Relaxed surfaces of Dy2Ga2ZnO7 (Pnnm)

Miller indices refer to the conventional cell with roughly a = 6.0 Å, b = 28.6 Å, c = 3.5 Å. A slab's termination, or an adsorbate's site, needn't be the most stable one. Unless it was free, the lattice is the bulk crystal's, which may come from another functional.

A (010) slab with H2O added as an adsorbate (16 Dy, 16 Ga, 2 H, 57 O and 8 Zn atoms), relaxed in r2SCAN with the first 28 atoms held:
99
Lattice="-6.9402 0 0 -3.4701 -6.0181 0 0 0 41.8399" pbc="T T F"
O -8.677 -5.091 6.314
O -5.207 -5.091 6.315
O -6.943 -1.78 6.62
O -3.473 -1.779 6.619
Zn -6.944 -4.224 6.793
Zn -3.474 -4.228 6.793
Ga -5.208 -0.881 6.765
Ga -1.738 -0.881 6.765
O -5.207 -0.845 8.63
O -1.737 -0.845 8.63
O -6.942 -4.069 8.737
O -3.471 -4.069 8.737
Dy -6.942 -1.97 9.479
Dy -3.473 -1.97 9.479
Dy -8.677 -4.973 9.95
Dy -5.207 -4.972 9.949
O -5.207 -2.832 10.736
O -1.737 -2.832 10.736
O -6.942 -0.119 10.771
O -3.472 -0.119 10.77
O -8.677 -4.953 12.414
O -5.207 -4.951 12.407
Ga -6.941 -5.961 12.648
Ga -3.475 -5.961 12.648
Ga -5.208 -2.953 12.62
Ga -1.738 -2.952 12.616
O -6.941 -1.94 12.856
O -3.474 -1.94 12.856
O -6.952 -5.829 14.529
O -3.492 -5.829 14.529
O -8.692 -3.129 14.491
O -5.222 -3.133 14.496
Dy -6.967 -1.955 15.318
Dy -3.496 -1.955 15.318
Dy -8.701 -4.967 15.768
Dy -5.231 -4.967 15.788
O -5.243 -1.052 16.488
O -1.773 -1.056 16.495
O -6.975 -3.841 16.674
O -3.493 -3.841 16.674
Zn -5.269 -0.996 18.438
Zn -1.799 -0.998 18.445
Ga -6.984 -3.947 18.54
Ga -3.515 -3.946 18.54
O -8.716 -4.924 18.576
O -5.247 -4.921 18.553
O -6.999 -2.003 18.844
O -3.54 -2.003 18.843
O -6.958 -3.994 20.492
O -3.496 -3.994 20.491
Ga -6.981 -2.051 20.795
Ga -3.513 -2.05 20.794
O -5.25 -1.076 20.783
O -1.78 -1.073 20.757
Zn -8.697 -4.999 20.889
Zn -5.227 -5.001 20.894
O -7.003 -2.155 22.66
O -3.521 -2.156 22.66
O -8.724 -4.94 22.84
O -5.252 -4.944 22.844
Dy -5.265 -1.03 23.547
Dy -1.796 -1.029 23.564
Dy -7 -4.042 24.016
Dy -3.53 -4.04 24.017
O -5.275 -2.864 24.838
O -1.805 -2.867 24.843
O -7.005 -0.167 24.805
O -3.542 -0.169 24.805
O -7.024 -4.057 26.471
O -3.558 -4.053 26.484
Ga -5.288 -3.042 26.717
Ga -1.812 -3.048 26.716
Ga -3.554 -0.035 26.69
Ga -0.075 -0.038 26.683
O -5.286 -1.047 26.925
O -1.824 -1.045 26.924
O -7.019 -5.872 28.571
O -3.53 -5.884 28.555
O -8.734 -3.182 28.595
O -5.288 -3.165 28.602
Dy -5.266 -1.031 29.396
Dy -1.795 -1.034 29.367
Dy -3.529 -4.032 29.824
Dy -7.004 -4.039 29.886
O -6.997 -1.93 30.583
O -3.511 -1.938 30.579
O -5.243 -5.178 30.674
O -8.759 -5.152 30.761
Ga -5.243 -5.122 32.529
Zn -3.483 -1.892 32.532
Zn -6.944 -1.815 32.515
Ga -8.652 -5.119 32.636
O -6.937 -4.187 32.635
O -3.586 -4.144 32.745
O -5.213 -0.96 33.026
O -1.754 -0.914 33.021
H -2.864 -4.49 34.622
O -8.914 -4.867 34.751
H -9.043 -5.822 34.885

A (010) slab with H2O added as an adsorbate (16 Dy, 16 Ga, 2 H, 57 O and 8 Zn atoms), relaxed in r2SCAN with the first 28 atoms held:
99
Lattice="-6.9402 0 0 -3.4701 -6.0181 0 0 0 41.8399" pbc="T T F"
O -8.677 -5.091 6.314
O -5.207 -5.091 6.315
O -6.943 -1.78 6.62
O -3.473 -1.779 6.619
Zn -6.944 -4.224 6.793
Zn -3.474 -4.228 6.793
Ga -5.208 -0.881 6.765
Ga -1.738 -0.881 6.765
O -5.207 -0.845 8.63
O -1.737 -0.845 8.63
O -6.942 -4.069 8.737
O -3.471 -4.069 8.737
Dy -6.942 -1.97 9.479
Dy -3.473 -1.97 9.479
Dy -8.677 -4.973 9.95
Dy -5.207 -4.972 9.949
O -5.207 -2.832 10.736
O -1.737 -2.832 10.736
O -6.942 -0.119 10.771
O -3.472 -0.119 10.77
O -8.677 -4.953 12.414
O -5.207 -4.951 12.407
Ga -6.941 -5.961 12.648
Ga -3.475 -5.961 12.648
Ga -5.208 -2.953 12.62
Ga -1.738 -2.952 12.616
O -6.941 -1.94 12.856
O -3.474 -1.94 12.856
O -6.951 -5.828 14.53
O -3.489 -5.828 14.529
O -8.691 -3.129 14.491
O -5.221 -3.133 14.495
Dy -6.966 -1.955 15.318
Dy -3.495 -1.955 15.317
Dy -8.699 -4.967 15.771
Dy -5.229 -4.967 15.786
O -5.242 -1.052 16.488
O -1.772 -1.056 16.494
O -6.971 -3.84 16.673
O -3.493 -3.84 16.673
Zn -5.265 -0.995 18.439
Zn -1.795 -0.998 18.445
Ga -6.981 -3.946 18.539
Ga -3.511 -3.945 18.539
O -8.713 -4.923 18.571
O -5.243 -4.921 18.554
O -6.996 -2.002 18.843
O -3.534 -2.002 18.843
O -6.954 -3.993 20.49
O -3.491 -3.993 20.49
Ga -6.976 -2.05 20.794
Ga -3.508 -2.05 20.794
O -5.244 -1.074 20.777
O -1.774 -1.073 20.761
Zn -8.692 -4.998 20.889
Zn -5.222 -5 20.894
O -6.995 -2.155 22.66
O -3.517 -2.155 22.66
O -8.716 -4.94 22.84
O -5.247 -4.943 22.843
Dy -5.259 -1.028 23.55
Dy -1.788 -1.028 23.561
Dy -6.993 -4.041 24.016
Dy -3.523 -4.042 24.015
O -5.268 -2.864 24.837
O -1.797 -2.866 24.84
O -7 -0.167 24.804
O -3.535 -0.166 24.804
O -7.018 -4.053 26.488
O -3.549 -4.055 26.476
Ga -5.274 -3.039 26.712
Ga -1.81 -3.039 26.714
Ga -3.543 -0.039 26.686
Ga -0.072 -0.036 26.69
O -5.284 -1.042 26.924
O -1.812 -1.041 26.92
O -7.001 -5.893 28.563
O -3.532 -5.886 28.569
O -8.75 -3.161 28.593
O -5.255 -3.163 28.594
Dy -5.254 -1.031 29.398
Dy -1.79 -1.032 29.397
Dy -6.99 -4.031 29.824
Dy -3.522 -4.023 29.852
O -6.985 -1.947 30.581
O -5.255 -5.15 30.7
O -8.719 -5.144 30.681
O -3.507 -1.941 30.653
Ga -8.692 -5.169 32.54
Zn -6.954 -1.767 32.517
Ga -5.25 -5.166 32.562
Zn -3.499 -1.743 32.632
O -6.981 -4.28 32.734
O -3.499 -4.39 32.778
O -5.263 -0.926 32.988
O -1.716 -0.925 33.036
H -3.398 -3.467 34.208
O -3.461 -2.562 34.608
H -2.575 -2.316 34.898

A (010) slab with H2O added as an adsorbate (16 Dy, 16 Ga, 2 H, 57 O and 8 Zn atoms), relaxed in r2SCAN with the first 28 atoms held:
99
Lattice="-6.9402 0 0 -3.4701 -6.0181 0 0 0 41.8399" pbc="T T F"
O -8.677 -5.091 6.314
O -5.207 -5.091 6.315
O -6.943 -1.78 6.62
O -3.473 -1.779 6.619
Zn -6.944 -4.224 6.793
Zn -3.474 -4.228 6.793
Ga -5.208 -0.881 6.765
Ga -1.738 -0.881 6.765
O -5.207 -0.845 8.63
O -1.737 -0.845 8.63
O -6.942 -4.069 8.737
O -3.471 -4.069 8.737
Dy -6.942 -1.97 9.479
Dy -3.473 -1.97 9.479
Dy -8.677 -4.973 9.95
Dy -5.207 -4.972 9.949
O -5.207 -2.832 10.736
O -1.737 -2.832 10.736
O -6.942 -0.119 10.771
O -3.472 -0.119 10.77
O -8.677 -4.953 12.414
O -5.207 -4.951 12.407
Ga -6.941 -5.961 12.648
Ga -3.475 -5.961 12.648
Ga -5.208 -2.953 12.62
Ga -1.738 -2.952 12.616
O -6.941 -1.94 12.856
O -3.474 -1.94 12.856
O -6.939 -5.834 14.53
O -3.476 -5.834 14.53
O -8.678 -3.133 14.491
O -5.208 -3.136 14.495
Dy -6.943 -1.963 15.32
Dy -3.472 -1.963 15.32
Dy -8.678 -4.973 15.772
Dy -5.208 -4.973 15.786
O -5.208 -1.061 16.491
O -1.738 -1.064 16.494
O -6.947 -3.851 16.675
O -3.469 -3.851 16.675
Zn -5.209 -1.011 18.441
Zn -1.738 -1.013 18.445
Ga -6.944 -3.961 18.542
Ga -3.473 -3.961 18.541
O -8.678 -4.938 18.57
O -5.209 -4.937 18.558
O -6.942 -2.017 18.846
O -3.476 -2.017 18.844
O -6.941 -4.003 20.494
O -3.475 -4.002 20.492
Ga -6.943 -2.058 20.799
Ga -3.474 -2.058 20.796
O -5.207 -1.082 20.778
O -1.739 -1.08 20.767
Zn -8.679 -5.006 20.896
Zn -5.207 -5.008 20.897
O -6.947 -2.165 22.664
O -3.471 -2.169 22.663
O -8.683 -4.956 22.846
O -5.205 -4.958 22.847
Dy -5.206 -1.046 23.558
Dy -1.742 -1.045 23.566
Dy -6.943 -4.061 24.017
Dy -3.475 -4.053 24.022
O -5.209 -2.885 24.844
O -1.739 -2.886 24.847
O -6.943 -0.182 24.81
O -3.476 -0.187 24.809
O -6.94 -4.086 26.461
O -3.478 -4.07 26.516
Ga -8.665 -3.069 26.717
Ga -5.223 -3.057 26.724
Ga -6.934 -0.068 26.68
Ga -3.484 -0.052 26.706
O -5.195 -1.069 26.925
O -1.753 -1.063 26.93
O -3.45 -5.93 28.542
O -6.97 -5.877 28.6
O -8.625 -3.206 28.59
O -5.263 -3.167 28.609
Dy -5.215 -1.047 29.444
Dy -1.737 -1.049 29.366
Dy -3.469 -4.045 29.712
Dy -6.955 -4.06 29.958
O -3.448 -1.976 30.549
O -6.966 -1.94 30.581
O -5.13 -5.191 30.665
O -8.791 -5.114 30.857
Ga -5.265 -5.172 32.518
O -6.853 -4.203 32.537
Zn -3.483 -1.921 32.509
Zn -6.924 -1.773 32.509
Ga -8.408 -5.25 32.712
O -3.982 -3.879 32.929
O -5.17 -1.041 32.935
O -1.747 -0.949 32.986
H -3.363 -4.106 33.694
O -9.016 -4.575 34.328
H -8.427 -3.889 34.656

A (010) slab with NH3 added as an adsorbate (16 Dy, 16 Ga, 3 H, 1 N, 56 O and 8 Zn atoms), relaxed in r2SCAN with the first 28 atoms held:
100
Lattice="-6.9402 0 0 -3.4701 -6.0181 0 0 0 41.8399" pbc="T T F"
O -8.677 -5.091 6.314
O -5.207 -5.091 6.315
O -6.943 -1.78 6.62
O -3.473 -1.779 6.619
Zn -6.944 -4.224 6.793
Zn -3.474 -4.228 6.793
Ga -5.208 -0.881 6.765
Ga -1.738 -0.881 6.765
O -5.207 -0.845 8.63
O -1.737 -0.845 8.63
O -6.942 -4.069 8.737
O -3.471 -4.069 8.737
Dy -6.942 -1.97 9.479
Dy -3.473 -1.97 9.479
Dy -8.677 -4.973 9.95
Dy -5.207 -4.972 9.949
O -5.207 -2.832 10.736
O -1.737 -2.832 10.736
O -6.942 -0.119 10.771
O -3.472 -0.119 10.77
O -8.677 -4.953 12.414
O -5.207 -4.951 12.407
Ga -6.941 -5.961 12.648
Ga -3.475 -5.961 12.648
Ga -5.208 -2.953 12.62
Ga -1.738 -2.952 12.616
O -6.941 -1.94 12.856
O -3.474 -1.94 12.856
O -6.95 -5.828 14.53
O -3.491 -5.828 14.529
O -8.691 -3.128 14.49
O -5.221 -3.133 14.497
Dy -6.966 -1.954 15.318
Dy -3.494 -1.954 15.318
Dy -8.699 -4.966 15.767
Dy -5.228 -4.966 15.79
O -5.241 -1.051 16.489
O -1.771 -1.056 16.496
O -6.974 -3.84 16.674
O -3.49 -3.84 16.674
Zn -5.265 -0.993 18.438
Zn -1.795 -0.995 18.449
Ga -6.979 -3.944 18.541
Ga -3.512 -3.943 18.541
O -8.714 -4.921 18.58
O -5.244 -4.916 18.551
O -6.993 -2.001 18.844
O -3.537 -2 18.843
O -6.952 -3.991 20.493
O -3.493 -3.99 20.492
Ga -6.976 -2.047 20.795
Ga -3.509 -2.046 20.795
O -5.244 -1.072 20.786
O -1.774 -1.068 20.751
Zn -8.692 -4.995 20.89
Zn -5.222 -4.997 20.899
O -6.998 -2.15 22.662
O -3.513 -2.149 22.662
O -8.717 -4.936 22.842
O -5.247 -4.941 22.848
Dy -5.259 -1.025 23.546
Dy -1.789 -1.024 23.571
Dy -6.995 -4.035 24.017
Dy -3.522 -4.035 24.017
O -5.268 -2.859 24.84
O -1.798 -2.862 24.847
O -6.997 -0.162 24.808
O -3.537 -0.163 24.807
O -7.02 -4.049 26.478
O -3.548 -4.049 26.477
Ga -5.278 -3.047 26.718
Ga -1.808 -3.041 26.726
Ga -3.538 -0.028 26.687
Ga -0.075 -0.028 26.689
O -5.283 -1.042 26.929
O -1.811 -1.04 26.923
O -6.988 -5.867 28.562
O -3.541 -5.865 28.564
O -8.739 -3.159 28.61
O -5.265 -3.186 28.6
Dy -5.257 -1.03 29.35
Dy -1.786 -1.02 29.393
Dy -6.989 -4.032 29.869
Dy -3.528 -4.034 29.877
O -6.97 -1.92 30.573
O -3.521 -1.92 30.579
O -8.721 -5.195 30.669
O -5.259 -5.148 30.777
Ga -8.704 -5.112 32.52
Zn -6.958 -1.844 32.509
Zn -3.446 -1.793 32.502
Ga -5.215 -5.091 32.668
O -3.434 -4.164 32.661
O -7.052 -4.14 32.678
O -1.731 -0.937 33.028
O -5.214 -0.906 33.05
N -5.258 -4.611 34.72
H -5.09 -3.618 34.839
H -6.168 -4.842 35.097
H -4.536 -5.135 35.201

A (010) slab with NH3 added as an adsorbate (16 Dy, 16 Ga, 3 H, 1 N, 56 O and 8 Zn atoms), relaxed in r2SCAN with the first 28 atoms held:
100
Lattice="-6.9402 0 0 -3.4701 -6.0181 0 0 0 41.8399" pbc="T T F"
O -8.677 -5.091 6.314
O -5.207 -5.091 6.315
O -6.943 -1.78 6.62
O -3.473 -1.779 6.619
Zn -6.944 -4.224 6.793
Zn -3.474 -4.228 6.793
Ga -5.208 -0.881 6.765
Ga -1.738 -0.881 6.765
O -5.207 -0.845 8.63
O -1.737 -0.845 8.63
O -6.942 -4.069 8.737
O -3.471 -4.069 8.737
Dy -6.942 -1.97 9.479
Dy -3.473 -1.97 9.479
Dy -8.677 -4.973 9.95
Dy -5.207 -4.972 9.949
O -5.207 -2.832 10.736
O -1.737 -2.832 10.736
O -6.942 -0.119 10.771
O -3.472 -0.119 10.77
O -8.677 -4.953 12.414
O -5.207 -4.951 12.407
Ga -6.941 -5.961 12.648
Ga -3.475 -5.961 12.648
Ga -5.208 -2.953 12.62
Ga -1.738 -2.952 12.616
O -6.941 -1.94 12.856
O -3.474 -1.94 12.856
O -6.953 -5.828 14.53
O -3.49 -5.828 14.529
O -8.692 -3.129 14.491
O -5.222 -3.133 14.495
Dy -6.967 -1.955 15.318
Dy -3.496 -1.955 15.317
Dy -8.7 -4.967 15.772
Dy -5.23 -4.967 15.784
O -5.243 -1.052 16.49
O -1.773 -1.056 16.492
O -6.972 -3.84 16.674
O -3.495 -3.84 16.674
Zn -5.269 -0.996 18.441
Zn -1.799 -0.997 18.443
Ga -6.984 -3.946 18.541
Ga -3.513 -3.945 18.539
O -8.716 -4.922 18.57
O -5.246 -4.921 18.558
O -7.003 -2.002 18.846
O -3.535 -2.002 18.843
O -6.958 -3.994 20.493
O -3.492 -3.993 20.49
Ga -6.98 -2.05 20.798
Ga -3.511 -2.05 20.795
O -5.247 -1.075 20.775
O -1.78 -1.074 20.77
Zn -8.696 -4.999 20.892
Zn -5.225 -4.999 20.895
O -6.997 -2.154 22.664
O -3.525 -2.158 22.662
O -8.726 -4.941 22.843
O -5.247 -4.941 22.845
Dy -5.261 -1.028 23.558
Dy -1.797 -1.028 23.559
Dy -6.998 -4.046 24.016
Dy -3.528 -4.037 24.02
O -5.271 -2.867 24.842
O -1.804 -2.866 24.841
O -7.007 -0.161 24.805
O -3.539 -0.169 24.805
O -7.025 -4.062 26.46
O -3.552 -4.044 26.531
Ga -5.301 -3.035 26.716
Ga -1.795 -3.033 26.715
Ga -0.078 -0.05 26.676
Ga -3.548 -0.032 26.706
O -5.277 -1.04 26.92
O -1.829 -1.039 26.918
O -3.537 -5.929 28.54
O -7.007 -5.875 28.598
O -8.679 -3.152 28.594
O -5.339 -3.156 28.596
Dy -5.272 -1.032 29.414
Dy -1.782 -1.032 29.411
Dy -3.529 -4.02 29.677
Dy -6.998 -4.036 29.961
O -3.514 -1.973 30.577
O -8.809 -5.137 30.679
O -5.184 -5.142 30.682
O -6.99 -1.924 30.682
Ga -8.762 -5.147 32.535
Ga -5.209 -5.147 32.54
Zn -3.472 -1.737 32.503
O -6.985 -4.336 32.591
Zn -6.952 -1.865 32.663
O -3.517 -4.274 32.872
O -5.169 -0.901 33.011
O -1.802 -0.891 33.066
N -7.021 -2.389 34.694
H -6.985 -3.391 34.831
H -7.903 -2.015 35.02
H -6.252 -1.941 35.178

A (010) slab with NH3 added as an adsorbate (16 Dy, 16 Ga, 3 H, 1 N, 56 O and 8 Zn atoms), relaxed in r2SCAN with the first 28 atoms held:
100
Lattice="-6.9402 0 0 -3.4701 -6.0181 0 0 0 41.8399" pbc="T T F"
O -8.677 -5.091 6.314
O -5.207 -5.091 6.315
O -6.943 -1.78 6.62
O -3.473 -1.779 6.619
Zn -6.944 -4.224 6.793
Zn -3.474 -4.228 6.793
Ga -5.208 -0.881 6.765
Ga -1.738 -0.881 6.765
O -5.207 -0.845 8.63
O -1.737 -0.845 8.63
O -6.942 -4.069 8.737
O -3.471 -4.069 8.737
Dy -6.942 -1.97 9.479
Dy -3.473 -1.97 9.479
Dy -8.677 -4.973 9.95
Dy -5.207 -4.972 9.949
O -5.207 -2.832 10.736
O -1.737 -2.832 10.736
O -6.942 -0.119 10.771
O -3.472 -0.119 10.77
O -8.677 -4.953 12.414
O -5.207 -4.951 12.407
Ga -6.941 -5.961 12.648
Ga -3.475 -5.961 12.648
Ga -5.208 -2.953 12.62
Ga -1.738 -2.952 12.616
O -6.941 -1.94 12.856
O -3.474 -1.94 12.856
O -6.952 -5.828 14.53
O -3.491 -5.828 14.53
O -8.692 -3.129 14.491
O -5.222 -3.133 14.496
Dy -6.966 -1.955 15.318
Dy -3.495 -1.955 15.318
Dy -8.7 -4.967 15.77
Dy -5.23 -4.967 15.788
O -5.243 -1.052 16.489
O -1.773 -1.056 16.495
O -6.973 -3.84 16.674
O -3.493 -3.84 16.675
Zn -5.268 -0.995 18.439
Zn -1.798 -0.997 18.446
Ga -6.983 -3.945 18.54
Ga -3.514 -3.945 18.541
O -8.716 -4.922 18.576
O -5.245 -4.92 18.555
O -6.999 -2.002 18.844
O -3.538 -2.001 18.845
O -6.956 -3.992 20.491
O -3.494 -3.992 20.493
Ga -6.979 -2.049 20.795
Ga -3.511 -2.048 20.797
O -5.249 -1.074 20.781
O -1.777 -1.072 20.76
Zn -8.695 -4.998 20.89
Zn -5.226 -4.999 20.897
O -6.999 -2.155 22.661
O -3.521 -2.152 22.663
O -8.718 -4.939 22.842
O -5.254 -4.942 22.847
Dy -5.266 -1.027 23.55
Dy -1.79 -1.028 23.567
Dy -6.999 -4.036 24.02
Dy -3.526 -4.043 24.016
O -5.272 -2.861 24.841
O -1.802 -2.866 24.844
O -7.004 -0.167 24.807
O -3.54 -0.163 24.808
O -3.55 -4.06 26.461
O -7.025 -4.045 26.504
Ga -5.271 -3.045 26.713
Ga -1.823 -3.037 26.724
Ga -3.538 -0.041 26.678
Ga -0.086 -0.028 26.702
O -5.301 -1.039 26.93
O -1.805 -1.046 26.922
O -6.982 -5.898 28.539
O -3.564 -5.855 28.595
O -5.227 -3.19 28.588
O -1.845 -3.154 28.609
Dy -5.26 -1.032 29.356
Dy -1.798 -1.031 29.43
Dy -6.988 -4.028 29.738
Dy -3.539 -4.043 29.947
O -6.959 -1.95 30.542
O -3.543 -1.922 30.573
O -8.658 -5.183 30.657
O -5.361 -5.114 30.865
Ga -8.761 -5.144 32.508
O -3.42 -4.173 32.521
Zn -6.958 -1.919 32.506
Zn -3.469 -1.792 32.497
Ga -4.965 -5.251 32.716
O -7.459 -3.865 32.906
O -1.718 -1.056 32.941
O -5.236 -0.919 33.006
H -6.835 -4.129 33.706
N -5.608 -4.601 34.4
H -5.007 -3.894 34.802
H -5.687 -5.365 35.06

A (010) slab with NH3 added as an adsorbate (16 Dy, 16 Ga, 3 H, 1 N, 56 O and 8 Zn atoms), relaxed in r2SCAN with the first 28 atoms held:
100
Lattice="-6.9402 0 0 -3.4701 -6.0181 0 0 0 41.8399" pbc="T T F"
O -8.677 -5.091 6.314
O -5.207 -5.091 6.315
O -6.943 -1.78 6.62
O -3.473 -1.779 6.619
Zn -6.944 -4.224 6.793
Zn -3.474 -4.228 6.793
Ga -5.208 -0.881 6.765
Ga -1.738 -0.881 6.765
O -5.207 -0.845 8.63
O -1.737 -0.845 8.63
O -6.942 -4.069 8.737
O -3.471 -4.069 8.737
Dy -6.942 -1.97 9.479
Dy -3.473 -1.97 9.479
Dy -8.677 -4.973 9.95
Dy -5.207 -4.972 9.949
O -5.207 -2.832 10.736
O -1.737 -2.832 10.736
O -6.942 -0.119 10.771
O -3.472 -0.119 10.77
O -8.677 -4.953 12.414
O -5.207 -4.951 12.407
Ga -6.941 -5.961 12.648
Ga -3.475 -5.961 12.648
Ga -5.208 -2.953 12.62
Ga -1.738 -2.952 12.616
O -6.941 -1.94 12.856
O -3.474 -1.94 12.856
O -6.939 -5.834 14.53
O -3.476 -5.834 14.53
O -8.678 -3.133 14.491
O -5.208 -3.136 14.495
Dy -6.943 -1.963 15.32
Dy -3.472 -1.963 15.32
Dy -8.678 -4.973 15.772
Dy -5.208 -4.974 15.785
O -5.208 -1.061 16.491
O -1.738 -1.064 16.494
O -6.946 -3.851 16.675
O -3.469 -3.851 16.675
Zn -5.208 -1.012 18.441
Zn -1.738 -1.013 18.444
Ga -6.943 -3.961 18.542
Ga -3.473 -3.961 18.542
O -8.678 -4.939 18.57
O -5.208 -4.937 18.558
O -6.942 -2.017 18.845
O -3.475 -2.017 18.845
O -6.941 -4.003 20.493
O -3.475 -4.003 20.493
Ga -6.942 -2.058 20.797
Ga -3.474 -2.058 20.797
O -5.208 -1.082 20.777
O -1.738 -1.081 20.769
Zn -8.678 -5.007 20.895
Zn -5.208 -5.007 20.899
O -6.945 -2.167 22.663
O -3.472 -2.167 22.663
O -8.678 -4.957 22.845
O -5.208 -4.958 22.848
Dy -5.208 -1.046 23.559
Dy -1.738 -1.046 23.564
Dy -6.944 -4.055 24.019
Dy -3.472 -4.056 24.019
O -5.208 -2.885 24.846
O -1.738 -2.885 24.848
O -6.942 -0.186 24.809
O -3.475 -0.185 24.809
O -6.945 -4.078 26.479
O -3.472 -4.078 26.479
Ga -8.679 -3.068 26.727
Ga -5.208 -3.075 26.721
Ga -6.949 -0.056 26.69
Ga -3.468 -0.056 26.689
O -5.209 -1.07 26.93
O -1.738 -1.07 26.928
O -6.932 -5.891 28.565
O -3.485 -5.89 28.565
O -8.679 -3.183 28.613
O -5.208 -3.209 28.603
Dy -5.208 -1.05 29.353
Dy -1.738 -1.041 29.396
Dy -6.939 -4.055 29.876
Dy -3.478 -4.056 29.877
O -6.932 -1.941 30.579
O -3.484 -1.941 30.579
O -8.678 -5.213 30.671
O -5.209 -5.168 30.782
Ga -8.678 -5.122 32.522
Zn -6.963 -1.821 32.506
Zn -3.449 -1.819 32.505
Ga -5.207 -5.099 32.671
O -7.015 -4.16 32.666
O -3.402 -4.162 32.666
O -1.736 -0.947 33.04
O -5.206 -0.916 33.057
N -5.211 -4.612 34.733
H -5.154 -3.606 34.843
H -4.412 -5.043 35.182
H -6.068 -4.947 35.154

A (010) slab (16 Dy, 16 Ga, 56 O and 8 Zn atoms), relaxed in r2SCAN with the first 28 atoms held:
96
Lattice="-6.9402 0 0 -3.4701 -6.0181 0 0 0 41.8399" pbc="T T F"
O -8.677 -5.091 6.314
O -5.207 -5.091 6.315
O -6.943 -1.78 6.62
O -3.473 -1.779 6.619
Zn -6.944 -4.224 6.793
Zn -3.474 -4.228 6.793
Ga -5.208 -0.881 6.765
Ga -1.738 -0.881 6.765
O -5.207 -0.845 8.63
O -1.737 -0.845 8.63
O -6.942 -4.069 8.737
O -3.471 -4.069 8.737
Dy -6.942 -1.97 9.479
Dy -3.473 -1.97 9.479
Dy -8.677 -4.973 9.95
Dy -5.207 -4.972 9.949
O -5.207 -2.832 10.736
O -1.737 -2.832 10.736
O -6.942 -0.119 10.771
O -3.472 -0.119 10.77
O -8.677 -4.953 12.414
O -5.207 -4.951 12.407
Ga -6.941 -5.961 12.648
Ga -3.475 -5.961 12.648
Ga -5.208 -2.953 12.62
Ga -1.738 -2.952 12.616
O -6.941 -1.94 12.856
O -3.474 -1.94 12.856
O -6.939 -5.834 14.53
O -3.476 -5.834 14.53
O -8.678 -3.133 14.491
O -5.208 -3.136 14.495
Dy -6.943 -1.963 15.32
Dy -3.472 -1.963 15.319
Dy -8.678 -4.973 15.772
Dy -5.208 -4.973 15.784
O -5.208 -1.061 16.491
O -1.738 -1.064 16.494
O -6.946 -3.851 16.675
O -3.469 -3.851 16.675
Zn -5.208 -1.011 18.441
Zn -1.738 -1.013 18.444
Ga -6.943 -3.961 18.541
Ga -3.473 -3.961 18.541
O -8.678 -4.939 18.57
O -5.208 -4.937 18.559
O -6.942 -2.016 18.845
O -3.475 -2.016 18.845
O -6.941 -4.002 20.493
O -3.475 -4.002 20.493
Ga -6.943 -2.058 20.797
Ga -3.474 -2.058 20.797
O -5.208 -1.082 20.777
O -1.738 -1.08 20.77
Zn -8.678 -5.006 20.895
Zn -5.208 -5.007 20.898
O -6.945 -2.168 22.663
O -3.472 -2.168 22.663
O -8.678 -4.956 22.845
O -5.208 -4.957 22.847
Dy -5.209 -1.046 23.558
Dy -1.738 -1.046 23.563
Dy -6.944 -4.056 24.019
Dy -3.473 -4.056 24.019
O -5.208 -2.884 24.845
O -1.738 -2.885 24.846
O -6.943 -0.185 24.809
O -3.475 -0.185 24.809
O -6.944 -4.078 26.483
O -3.474 -4.078 26.483
Ga -8.679 -3.067 26.721
Ga -5.209 -3.066 26.721
Ga -6.943 -0.059 26.691
Ga -3.474 -0.059 26.691
O -5.209 -1.067 26.93
O -1.739 -1.067 26.928
O -6.943 -5.901 28.568
O -3.473 -5.901 28.568
O -8.679 -3.187 28.602
O -5.209 -3.187 28.602
Dy -5.208 -1.046 29.392
Dy -1.738 -1.046 29.391
Dy -6.943 -4.049 29.858
Dy -3.474 -4.049 29.858
O -6.944 -1.951 30.602
O -3.473 -1.951 30.602
O -8.679 -5.172 30.709
O -5.209 -5.173 30.71
Zn -6.942 -1.795 32.546
Zn -3.471 -1.795 32.546
Ga -8.678 -5.137 32.575
Ga -5.208 -5.137 32.575
O -6.943 -4.242 32.724
O -3.472 -4.242 32.724
O -5.207 -0.929 33.023
O -1.737 -0.929 33.024
